Relaxed structures: amorphous As14Si6Se59S21

A learned potential made each cell by melting and quenching, and DFT then relaxed it at 0 K.

A cell of the glass, with its volume free (14 As, 21 S, 59 Se and 6 Si atoms), relaxed in r2SCAN+rVV10:
100
Lattice="14.3453 0 0 0 14.3453 0 0 0 14.3453" pbc="T T T"
S 11.484 0.252 0.017
As 4.336 10.989 0.009
S 4.158 13.184 0.059
As 3.216 2.143 0.436
As 12.203 12.469 0.423
As 0.963 11.381 0.451
Se 2.005 13.578 0.707
Se 0.634 4.784 0.935
Se 9.159 11.183 0.996
Se 7.758 0.049 1.373
Se 1.571 6.894 1.406
Se 11.336 8.298 1.43
S 7.296 12.242 1.473
S 10.451 4.784 1.683
Se 7.011 6.026 1.748
As 8.331 3.994 1.93
Se 13.707 13.742 1.932
Se 3.207 10.222 2.059
Se 3.701 6.414 2.212
Se 3.838 3.038 2.573
As 12.214 10.197 2.718
Se 10.121 11.31 3.222
Se 8.611 0.433 3.54
Se 3.762 0.812 3.517
S 12.83 6.172 3.54
Se 6.455 8.946 3.54
Se 12.703 2.441 3.55
Si 10.733 5.644 3.619
Si 7.615 6.984 3.71
Se 0.11 12.38 3.71
Se 4.073 11.528 3.847
S 9.67 7.482 3.931
Se 0.551 1.771 4.077
Se 7.14 1.991 4.503
As 3.744 6.894 4.624
Se 1.875 8.472 4.779
Se 12.508 9.338 5.026
S 2.804 4.947 5.221
S 6.924 5.625 5.208
S 13.576 5.452 5.32
Se 5.175 1.079 5.377
Se 10.228 4.274 5.36
As 0.126 14.116 5.407
Si 3.185 10.187 5.52
Se 7.172 11.913 5.474
Se 12.112 0.063 5.736
As 12.497 3.49 5.686
Si 6.564 9.723 5.695
Se 11.084 10.789 6.185
S 4.743 9.588 6.835
Se 1.584 11.281 6.756
Se 8.146 8.696 6.992
Si 7.207 6.627 7.094
Se 12.216 12.572 7.232
Se 2.645 5.28 7.436
Se 8.155 12.146 7.591
Se 2.92 13.018 7.632
Se 1.582 1.909 7.903
Se 0.686 4.102 7.926
Se 7.912 1.607 8.038
S 5.314 6.728 8.05
Se 12.398 6.405 8.414
Se 8.348 5.355 8.57
Se 10.069 1.221 8.739
Se 5.092 3.238 8.854
S 13.324 9.676 8.986
S 11.724 8.437 9.114
Se 6.522 12.967 9.116
Se 1.792 7.961 9.337
As 6.146 5.264 9.619
Se 2.103 12.882 9.921
As 9.743 13.472 9.971
Se 6.776 2.161 10.088
Se 11.69 5.048 10.132
As 1.975 2.204 10.281
Se 4.271 10.219 10.592
S 3.167 0.255 10.689
Se 14.052 1.576 10.689
Se 0.36 9.431 10.682
Se 3.103 6.795 10.834
Se 6.261 11.453 10.878
S 11.812 13.508 10.916
As 5.239 8.057 10.993
S 9.725 8.19 11.849
Se 13.276 5.157 11.906
S 8.829 14.305 11.911
S 11.109 2.529 12.091
Si 10.863 0.43 12.352
Se 11.219 9.746 12.475
As 13.322 2.849 12.618
Se 13.776 12.095 12.987
Se 5.06 2.076 13.197
Se 6.235 4.111 13.34
S 2.384 10.434 13.322
Se 5.094 7.759 13.381
S 8.727 7.555 13.491
Se 2.189 4.038 13.677
Se 12.665 8.509 13.857
Se 7.047 8.968 13.929
S 8.228 3.537 14.015

A cell of the glass, with its volume free (14 As, 21 S, 59 Se and 6 Si atoms), relaxed in r2SCAN+rVV10:
100
Lattice="14.431 0 0 0 14.431 0 0 0 14.431" pbc="T T T"
As 12.44 8.686 0.209
Se 10.471 2.096 0.725
S 5.608 7.13 0.665
S 8.249 2.196 0.797
Se 6.525 12.395 0.947
Se 10.805 14.112 0.919
Se 13.087 14.107 1.056
Se 7.485 8.011 1.361
Se 4.216 12.584 1.36
Se 1.808 3.39 1.527
Se 11.273 6.015 1.622
S 1.73 9.021 1.553
As 7.949 4.282 1.704
Se 5.557 4.023 1.951
Se 12.333 9.758 2.411
Se 7.689 13.81 2.37
Se 14.303 2.659 2.698
Se 13.335 6.25 2.734
S 1.737 10.564 2.813
Se 2.184 7.083 2.916
S 10.301 8.954 3.011
As 4.007 10.804 2.973
S 4.486 1.021 3.721
Se 8.709 3.748 3.948
Se 13.702 4.397 4.134
Se 8.283 12.227 4.081
Se 11.973 0.204 4.151
As 5.372 3.111 4.186
Se 5.684 7.961 4.175
S 9.969 0.946 4.595
Se 3.138 3.957 4.638
As 2.622 1.55 4.874
Se 4.209 12.227 4.878
Se 8.461 5.822 4.965
Se 2.469 8.002 4.987
Se 10.117 9.445 5.08
Se 6.118 6.035 5.44
As 0.07 7.944 5.536
S 6.449 9.572 5.499
S 14.035 10.17 5.539
Se 11.37 7.452 5.837
As 9.07 13.677 5.798
Se 13.325 0.952 5.954
Se 7.009 0.438 6.271
Se 0.011 13.38 6.385
Se 4.731 10.512 6.45
Se 3.495 0.895 7.043
Si 14.273 10.039 7.646
Se 7.144 3.847 7.757
S 0.239 7.971 7.836
Se 7.873 1.65 8.133
Se 11.328 7.397 8.11
Se 1.473 1.155 8.251
Se 9.332 6.068 8.429
S 12.592 10.932 8.601
Se 1.493 11.343 8.551
As 13.985 12.777 8.713
S 6.213 8.361 8.833
Se 8.039 9.655 8.826
Se 11.835 3.588 9.043
Se 5.126 3.951 8.956
Se 1.049 4.755 9.029
S 8.474 12.963 9.089
Se 12.172 1.303 9.437
Se 1.993 2.767 9.873
S 3.177 8.557 9.962
Si 7.364 11.445 10.076
S 5.224 11.453 10.111
Se 13.473 4.808 10.213
Si 5.114 9.31 10.395
Se 8.968 6.709 10.667
S 5.658 0.946 10.933
As 5.654 5.245 10.983
Si 9.27 13.293 11.06
Se 14.322 8.499 11.326
S 11.375 13.067 11.266
As 11.464 0.893 11.742
Se 9.023 1.01 11.692
S 10.802 6.2 11.707
Se 2.47 0.03 11.795
Si 2.087 8.769 11.82
As 14.284 10.887 11.914
S 8.16 11.753 12.05
Se 3.853 4.136 12.193
S 6.07 8.664 12.173
Se 7.243 3.91 12.261
Si 5.443 2.51 12.397
As 4.784 14.051 12.546
Se 2.186 10.863 12.671
Se 10.759 4.161 12.836
Se 2.867 7.237 13.31
Se 14.048 13.953 13.279
Se 10.275 9.283 13.725
Se 1.054 2.945 13.771
As 1.664 0.611 13.953
Se 8.966 7.355 13.987
As 4.603 8.812 13.955
Se 13.102 10.916 14.017
S 5 1.294 14.102
Se 12.425 4.863 14.246

A cell of the glass, with its volume free (14 As, 21 S, 59 Se and 6 Si atoms), relaxed in r2SCAN+rVV10:
100
Lattice="14.4669 0 0 0 14.4669 0 0 0 14.4669" pbc="T T T"
Se 6.66 5.763 0.065
S 4.647 2.129 0.171
S 13.885 1.845 0.461
Si 5.957 7.896 0.45
S 6.477 13.197 0.695
As 5.025 11.478 1.011
Se 8.364 1.922 1.329
S 7.37 9.057 1.531
Se 0.325 9.928 1.551
Se 2.941 12.644 1.632
As 1.38 1.97 1.692
S 4.346 7.971 1.849
Se 4.91 3.575 1.967
Se 13.425 8.059 2.107
Se 10.023 4.945 2.532
Se 1.835 5.621 2.79
Se 0.228 0.365 3.111
S 5.573 11.314 3.222
Se 0.669 3.602 3.292
As 6.025 8.406 3.325
As 9.108 2.914 3.434
S 6.738 6.134 3.444
Se 11.354 2.006 3.538
Se 3.869 2.19 3.528
S 0.493 10.872 3.537
Se 12.258 12.947 3.556
Se 5.554 0.481 3.705
Se 0.231 7.037 3.75
S 9.725 8.216 3.724
Se 8.661 13.699 3.831
Si 8.791 6.283 3.885
As 3.557 12.197 3.896
S 2.262 10.294 4.334
Si 10.733 0.005 4.384
Se 11.329 11.249 4.842
Se 1.392 14.191 5.079
Se 3.56 7.367 5.2
Se 4.493 5.305 5.733
Si 10.25 7.844 5.755
S 5.431 14.341 5.816
Se 9.17 5.881 6.122
As 8.621 13.303 6.23
S 12.305 7.695 6.275
S 10.593 14.408 6.514
Se 2.781 3.925 6.625
S 6.506 9.044 6.562
Se 12.895 11.245 6.683
Se 14.304 0.117 6.813
Se 13.185 4.186 6.819
Se 4.346 8.943 6.834
Se 7.161 0.684 6.919
S 9.738 9.547 6.954
Si 11.828 9.396 7.467
S 14.394 5.704 7.825
S 0.79 1.743 7.973
Se 9.75 2.736 8.145
As 6.677 4.344 8.156
As 7.492 7.926 8.33
Se 12.028 2.921 8.521
Se 1.849 4.831 8.574
Se 5.748 6.418 9.008
Se 6.15 11.616 9.23
S 8.593 4.278 9.39
Se 2.13 8.608 9.491
S 12.061 9.136 9.539
Se 5.282 2.952 9.576
S 11.43 12.741 9.605
Se 3.438 14.071 9.55
Se 1.52 0.954 9.902
Se 7.826 13.144 9.907
As 13.064 11.18 9.967
Se 7 9.581 10.09
Se 3.531 10.34 10.205
As 2.029 12.241 10.231
Se 0.51 8.45 11.221
Se 8.442 6.977 11.472
Se 6.414 3.274 11.645
Se 10.974 4.093 11.565
Si 11.596 13.182 11.678
Se 12.858 0.616 11.947
Se 0.049 4.368 11.925
As 8.028 12.255 12.13
As 6.138 6.432 12.255
Se 12.673 11.279 12.36
Se 2.367 12.306 12.654
Se 9.719 13.882 12.719
Se 4.258 3.214 12.828
Se 12.506 7.359 12.795
Se 9.192 8.763 12.794
S 5.525 8.573 12.981
Se 6.222 13.611 13.016
Se 1.938 0.088 13.144
Se 9.342 4.426 13.209
As 12.553 4.95 13.166
Se 2.85 6.392 13.222
Se 1.73 8.449 13.217
Se 1.304 4.76 13.894
As 14.091 14.316 13.866
Se 10.768 7.906 14.281
Se 10.106 2.442 14.386

A cell of the glass, with its volume free (14 As, 21 S, 59 Se and 6 Si atoms), relaxed in r2SCAN+rVV10:
100
Lattice="14.3307 0 0 0 14.3307 0 0 0 14.3307" pbc="T T T"
S 12.981 0.059 0.074
S 8.589 4.584 0.537
Si 7.755 6.534 0.693
Se 0.924 4.375 0.812
S 1.188 11.516 0.768
S 3.435 13.508 0.829
Se 5.659 13.212 0.951
Se 6.027 10.923 1.174
Si 10.627 4.746 1.269
Se 11.319 2.652 1.592
As 4.98 7.548 1.772
Se 13.972 10.394 1.825
S 10.725 11.993 2.064
Se 4.932 1.779 2.292
As 2.819 11.914 2.321
Se 7.263 7.61 2.625
S 9.844 10.199 2.583
Se 8.392 2.386 2.722
As 11.983 7.716 2.884
Se 12.701 12.016 3.013
S 6.275 3.163 3.145
Se 10.362 5.977 3.203
Se 4.016 5.9 3.259
Se 7.939 13.099 3.478
Se 13.905 6.407 3.588
S 2.206 9.024 3.601
Se 13.38 3.071 3.664
Se 1.452 12.971 4.072
Se 4.675 0.168 4.378
Se 8.713 0.786 4.416
Se 2.561 3.008 4.501
Si 3.468 7.622 4.636
S 6.09 12.731 4.579
As 12.07 1.351 4.722
Si 0.694 7.992 4.741
Se 9.886 10.033 4.788
As 11.505 8.281 5.267
S 5.147 8.778 5.267
Se 0.525 3.617 5.531
Se 10.797 3.129 5.802
S 7.961 6.436 5.759
Se 13.608 9.445 5.754
Se 5.675 1.615 5.92
Se 2.365 11.714 5.863
S 2.035 6.934 6.053
Se 13.62 0.756 6.475
Se 12.938 12.799 6.49
As 3.5 2.418 6.643
As 6.26 7.53 6.864
Se 9.607 1.836 7.357
Se 4.675 4.37 7.414
Se 3.413 13.184 7.37
Se 7.628 9.412 7.541
Se 8.687 5.529 7.645
Se 12.264 5.67 7.976
Se 9.541 12.378 7.972
Se 11.864 12.239 8.465
Se 10.272 6.955 8.618
As 1.531 13.753 8.78
Se 14.098 6.634 8.96
S 3.33 7.1 9.047
Se 11.13 1.711 9.137
As 3.06 4.847 9.194
S 4.57 9.946 9.172
Se 6.48 13.201 9.207
Se 5.707 1.044 9.629
Se 2.281 1.492 9.824
As 6.748 9.598 9.768
S 0.221 2.344 9.877
As 8.766 13.569 9.929
S 6.703 7.365 10.335
S 10.217 3.267 10.493
Si 4.64 7.002 10.725
Se 0.158 5.403 10.973
Se 1.642 10.64 10.975
Se 2.08 12.969 10.986
Se 13.404 0.954 11.118
Se 4.452 4.792 11.197
Si 3.838 10.13 11.167
Se 9.313 11.536 11.171
Se 11.348 8.385 11.519
Se 5.082 1.026 11.913
S 4.95 11.601 12.228
S 3.909 8.3 12.271
Se 13.061 11.502 12.378
Se 10.255 2.552 12.551
As 10.158 6.621 12.604
S 0.319 6.984 12.575
Se 6.604 2.378 13.024
Se 11.633 13.332 12.998
Se 8.543 1.011 13.075
As 6.489 10.23 13.198
Se 8.383 11.727 13.315
As 13.362 2.058 13.356
Se 12.33 9.581 13.414
Se 1.872 6.102 13.829
Se 1.346 2.342 14.014
S 8.975 7.956 14.032
Se 11.938 5.863 14.1
Se 5.636 6.07 14.303

A cell of the glass, with its volume free (14 As, 21 S, 59 Se and 6 Si atoms), relaxed in r2SCAN+rVV10:
100
Lattice="14.207 0 0 0 14.207 0 0 0 14.207" pbc="T T T"
As 2.129 6.97 0.001
As 7.073 4.63 0.129
Se 5.862 12.254 0.309
S 9.374 4.533 0.377
As 11.111 7.56 0.392
Se 3.172 9.129 0.383
Se 1.3 2.883 0.572
S 13.084 6.443 0.793
Se 8.974 14.099 0.893
As 11.52 11.242 1.501
Se 6.549 8.534 1.619
Se 12.088 2.635 1.679
Se 13.912 11.586 1.685
Se 4.934 13.655 2.018
Se 0.027 13.878 2.046
Se 6.836 3.191 2.086
As 9.118 3.868 2.535
Se 4.628 6.144 2.478
As 4.269 8.576 2.462
S 2.754 4.975 2.749
Se 8.184 11.547 2.727
Si 13.433 6.908 2.838
Se 11.173 1.076 3.171
S 1.047 7.937 3.3
Se 11.699 8.227 3.524
Se 7.689 9.277 3.497
Se 8.572 6.03 3.602
Se 4.855 12.143 3.829
S 13.801 5.096 3.914
Se 13.229 0.211 4.074
Se 2.795 1.322 4.13
Se 2.584 11.806 4.131
As 1.637 6.019 4.439
S 9.506 12.057 4.362
As 10.576 6.453 4.825
Se 4.92 1.59 5.099
Se 1.982 13.729 5.431
Se 5.179 6.907 5.559
Se 13.469 10.301 5.683
Se 6.284 4.87 5.755
Se 7.916 12.821 5.83
Se 8.53 2.385 5.953
Se 10.706 3.251 6.107
Se 9.542 8.099 6.264
As 14.117 8.147 6.55
Se 4.778 3.293 6.703
Se 2.288 8.532 6.695
Se 8.813 0.28 7.115
Se 0.44 11.647 7.233
Se 6.544 9.859 7.353
Se 12.432 0.011 7.544
Se 4.76 11.406 7.459
S 1.146 2.005 7.732
Se 0.18 3.968 7.752
Se 5.601 7.769 7.759
Si 10.576 4.269 8.178
S 11.847 5.994 8.169
Si 9.937 6.988 8.213
S 8.713 5.261 8.535
As 1.696 9.972 8.516
Se 11.92 12.301 8.786
Se 5.948 0.871 8.9
Se 13.941 8.611 8.923
As 13.971 0.953 9.226
S 2.72 5.823 9.43
S 1.391 13.568 9.466
Se 9.786 8.789 9.578
S 4.629 11.992 9.591
Se 9.701 12.644 9.58
S 11.187 3.06 9.809
As 0.662 4.989 9.979
S 6.214 13.198 10.036
Se 9.2 2.019 10.143
Se 4.568 2.236 10.246
S 4.451 8.421 10.808
Se 0.426 12.072 10.834
S 9.744 0.109 11.04
Se 6.073 3.827 11.011
Se 1.556 3.035 11.063
Si 3.053 6.863 11.25
Si 9.428 7.996 11.703
Se 7.607 6.617 11.774
Se 6.933 10.258 11.89
Se 1.079 7.619 12.119
Se 2.238 11.518 12.223
S 11.174 6.969 12.352
As 5.862 8.199 12.581
Se 13.378 0.588 12.756
Si 0.15 2.641 12.818
S 3.244 0.433 12.869
S 6.768 2.888 12.935
S 12.632 3.861 12.929
Se 9.04 9.898 12.942
Se 3.835 5.665 13.019
As 11.538 1.941 13.579
S 7.3 13.689 13.705
Se 12.101 9.69 13.961
Se 2.278 12.933 14.048
Se 3.502 2.121 14.183
Se 10.84 12.987 14.151

A cell of the glass, with its volume free (14 As, 21 S, 59 Se and 6 Si atoms), relaxed in r2SCAN+rVV10:
100
Lattice="14.3912 0 0 0 14.3912 0 0 0 14.3912" pbc="T T T"
Se 9.714 6.572 0.319
Se 4.869 5.312 0.435
Se 14.312 9.159 0.363
Se 7.691 9.331 0.36
Se 1.775 14.154 0.753
Se 12.047 9.425 0.92
Se 9.139 0.979 1.218
Se 3.991 2.272 1.515
Se 2.438 7.837 1.51
S 0.652 12.455 1.508
Se 7.057 12.554 1.485
Se 11.352 7.367 1.792
Se 13.098 2.044 1.864
Se 4.723 7.123 1.899
Se 4.12 11.051 1.903
Se 9.864 3.013 2.083
Se 7.639 3.948 2.173
Se 3.595 0.12 2.309
Si 7.735 10.516 2.28
Se 12.165 14.372 2.448
Se 2.686 3.867 2.645
Se 2.547 9.583 3.01
Se 8.2 5.847 3.328
S 9.603 10.697 3.304
Se 13.968 13.154 3.326
Se 13.041 5.051 3.8
S 6.569 9.627 3.796
As 4.624 4.572 3.964
As 13.983 2.832 4.052
S 5.055 2.621 5.031
As 8.421 10.061 5.149
Se 5.077 12.818 5.156
S 2.127 0.949 5.331
As 2.621 13.143 5.254
S 9.441 8.009 5.368
Se 7.616 5.064 5.58
Se 10.047 13.18 5.59
Se 12.359 2.157 5.682
Se 3.422 5.805 5.684
Se 13.562 8.045 5.654
As 13.606 5.639 6.071
Se 13.155 0.032 6.36
Si 7.992 7.054 6.581
Se 10.612 11.2 6.712
S 12.869 11.251 6.683
S 2.494 4.148 6.831
Se 11.32 5.346 6.929
Se 6.17 8.437 6.938
Si 4.352 3.096 6.971
As 7.213 0.615 7.17
Se 6.282 12.76 7.153
Se 9.647 0.38 7.252
As 0.935 0.712 7.267
Se 1.842 12.862 7.532
Si 14.369 8.479 7.734
Se 2.255 8.766 7.913
S 4.113 1.336 8.148
S 5.815 4.105 8.141
S 8.543 6.7 8.635
Se 13.392 10.379 8.644
S 11.736 4.24 8.772
S 14.203 6.75 8.987
Si 7.02 8.122 9.03
Se 7.408 1.044 9.518
S 7.759 10.045 9.636
As 5.421 2.412 9.686
As 1.79 7.469 9.91
Se 13.768 14.13 10.06
Se 10.268 12.879 10.28
As 11.513 0.561 10.469
Se 11.637 5.683 10.468
S 5.584 7.556 10.496
S 5.337 12.357 10.497
Se 3.921 10.698 10.853
Se 14.259 3.574 11.141
As 6.069 5.406 11.113
Se 1.84 2.153 11.218
S 3.817 5.194 11.329
Se 0.858 9.277 11.255
Se 4.231 14.091 11.287
Se 10.703 9.441 11.376
S 9.744 5.091 11.517
S 8.495 9.442 11.485
Si 10.986 11.641 12.059
As 13.829 13.821 12.461
Se 3.27 3.421 12.555
S 13.046 11.68 12.611
S 11.965 0.684 12.702
As 13.935 7.881 12.753
Se 4.568 9.681 12.843
Se 6.527 1.998 13.186
Se 1.213 6.193 13.166
Se 8.73 1.203 13.284
Se 14.156 4.349 13.308
Se 5.16 0.073 13.41
Se 6.741 5.666 13.431
Se 10.275 4.541 13.578
As 7.649 11.543 13.722
Se 9.981 12.143 14.031
Se 3.344 11.344 14.145
